Relaxed structures from a DFT study of rutile TiO2 with 2 Al for Ti and 1 O vacancy in 16 formula units; lowest arrangement found, (101) film strained 50% of the way to the lattice of SnO2

They can include metastable forms, forms that only their symmetry keeps from distorting, and reference structures, such as a clean host or a free molecule. Many lattices were held, and may come from another functional. Learned potentials proposed many of the starting structures, and made any amorphous part.

A crystal, started in the rutile structure (2 Al, 31 O and 14 Ti atoms), relaxed in PBEsol while clamped as a (101) film:
47
Lattice="4.6721 4.7358 5.6877 4.7363 4.7151 -5.9929 -4.5808 4.6131 -5.6882" pbc="T T T"
O 1.072 8.426 -10.23
O 1.666 10.808 -8.85
Ti 0.352 9.505 -8.708
O -1.226 7.906 -8.591
Ti 2.753 11.914 -7.614
Ti 2.448 6.942 -7.298
O 1.087 8.469 -7.277
Al -2.246 6.905 -7.207
O 3.395 7.901 -5.967
O 1.542 6.091 -5.917
Ti 4.772 9.28 -5.916
O 3.353 12.516 -5.949
Ti 0.002 4.626 -5.762
O -3.126 6.026 -5.763
O -1.378 7.766 -5.806
Ti -0.13 9.032 -5.85
Ti -4.422 4.726 -5.706
O 5.711 8.444 -4.583
O 3.848 10.268 -4.564
O 3.873 5.591 -4.513
O 1.073 8.476 -4.467
O 1.022 3.71 -4.438
O -0.826 5.543 -4.4
Al -2.244 6.923 -4.362
Ti 2.446 6.948 -4.38
Ti 2.703 11.903 -4.285
O 6.22 10.829 -3.15
O 1.542 6.093 -2.996
O -1.245 7.917 -3.032
O 3.362 7.93 -3.043
Ti 4.731 9.318 -2.997
Ti 0.302 9.493 -3.003
O 1.615 10.816 -2.991
O -1.339 3.2 -2.892
Ti 0.034 4.585 -2.839
O 5.711 8.427 -1.674
O 3.923 5.646 -1.553
O 3.861 10.263 -1.624
O 0.982 3.72 -1.5
O -0.839 5.567 -1.487
Ti 2.376 7.008 -1.455
O 1.022 8.438 -1.509
O 1.512 6.104 -0.08
O 3.328 7.95 -0.114
O 3.854 5.61 1.252
Ti 2.348 7.016 1.46
O 3.812 5.597 4.205

A crystal, started in the rutile structure (2 Al, 31 O and 14 Ti atoms), relaxed in r2SCAN+rVV10 while clamped as a (101) film:
47
Lattice="4.6546 4.714 5.7149 4.7177 4.6979 -5.9995 -4.5662 4.6014 -5.7149" pbc="T T T"
O 1.064 8.395 -10.255
O 1.656 10.774 -8.882
Ti 0.348 9.47 -8.736
O -1.225 7.882 -8.611
Ti 2.741 11.873 -7.625
Ti 2.44 6.923 -7.338
O 1.088 8.447 -7.293
Al -2.239 6.886 -7.226
O 3.383 7.865 -5.968
O 3.347 12.485 -5.957
O 1.528 6.072 -5.928
Ti -0.129 9.005 -5.866
Ti 4.765 9.242 -5.941
Ti 0 4.621 -5.796
O -3.118 6.01 -5.782
O -1.377 7.742 -5.824
Ti -4.413 4.706 -5.732
O 5.689 8.412 -4.576
O 3.824 10.23 -4.558
O 3.852 5.568 -4.512
O 1.074 8.453 -4.479
O 1.011 3.693 -4.44
O -0.827 5.528 -4.406
Al -2.237 6.901 -4.381
Ti 2.434 6.924 -4.411
Ti 2.695 11.862 -4.289
O 6.191 10.784 -3.142
O 1.53 6.068 -2.998
O -1.245 7.889 -3.046
O 3.343 7.898 -3.035
Ti 4.713 9.287 -3.011
Ti 0.3 9.459 -3.007
O 1.604 10.78 -2.976
O -1.339 3.186 -2.893
Ti 0.037 4.571 -2.866
O 5.683 8.393 -1.657
O 3.84 10.229 -1.611
O 0.979 3.706 -1.495
O -0.843 5.546 -1.483
O 3.91 5.631 -1.543
Ti 2.373 6.981 -1.478
O 1.013 8.403 -1.511
O 1.505 6.075 -0.073
O 3.305 7.922 -0.099
O 3.845 5.596 1.267
Ti 2.343 6.983 1.445
O 3.792 5.57 4.23

A crystal, started in the rutile structure (2 Al, 31 O and 14 Ti atoms), relaxed in LDA while clamped as a (101) film:
47
Lattice="4.6183 4.6841 5.6422 4.6913 4.6694 -5.9503 -4.5328 4.5766 -5.6422" pbc="T T T"
O 1.065 8.346 -10.146
O 1.648 10.711 -8.777
Ti 0.343 9.408 -8.646
O -1.203 7.845 -8.513
Ti 2.727 11.804 -7.552
Ti 2.428 6.887 -7.269
O 1.082 8.389 -7.217
Al -2.224 6.841 -7.144
O 1.519 6.028 -5.875
O 3.359 7.822 -5.912
Ti 4.742 9.201 -5.898
O 3.333 12.414 -5.899
O -1.364 7.696 -5.755
Ti -0.124 8.954 -5.804
Ti 0.02 4.597 -5.742
Ti -4.392 4.67 -5.655
O -3.103 5.969 -5.712
O 3.828 5.535 -4.479
O 5.652 8.362 -4.539
O 3.803 10.172 -4.525
O 1.014 3.676 -4.393
O -0.82 5.493 -4.36
Ti 2.423 6.894 -4.373
O 1.067 8.395 -4.432
Al -2.224 6.858 -4.324
Ti 2.676 11.789 -4.247
O 6.146 10.714 -3.131
O 1.516 6.027 -2.976
O 3.323 7.85 -3.01
O -1.228 7.851 -3.009
Ti 4.696 9.241 -2.999
Ti 0.289 9.395 -2.97
O 1.592 10.715 -2.968
O -1.327 3.169 -2.857
Ti 0.047 4.558 -2.841
O 5.65 8.344 -1.649
O 3.812 10.165 -1.61
O 0.97 3.683 -1.478
O -0.835 5.52 -1.468
O 3.878 5.595 -1.541
Ti 2.362 6.939 -1.471
O 1.008 8.353 -1.498
O 1.485 6.037 -0.082
O 3.287 7.868 -0.103
O 3.806 5.556 1.24
Ti 2.335 6.944 1.421
O 3.761 5.536 4.167
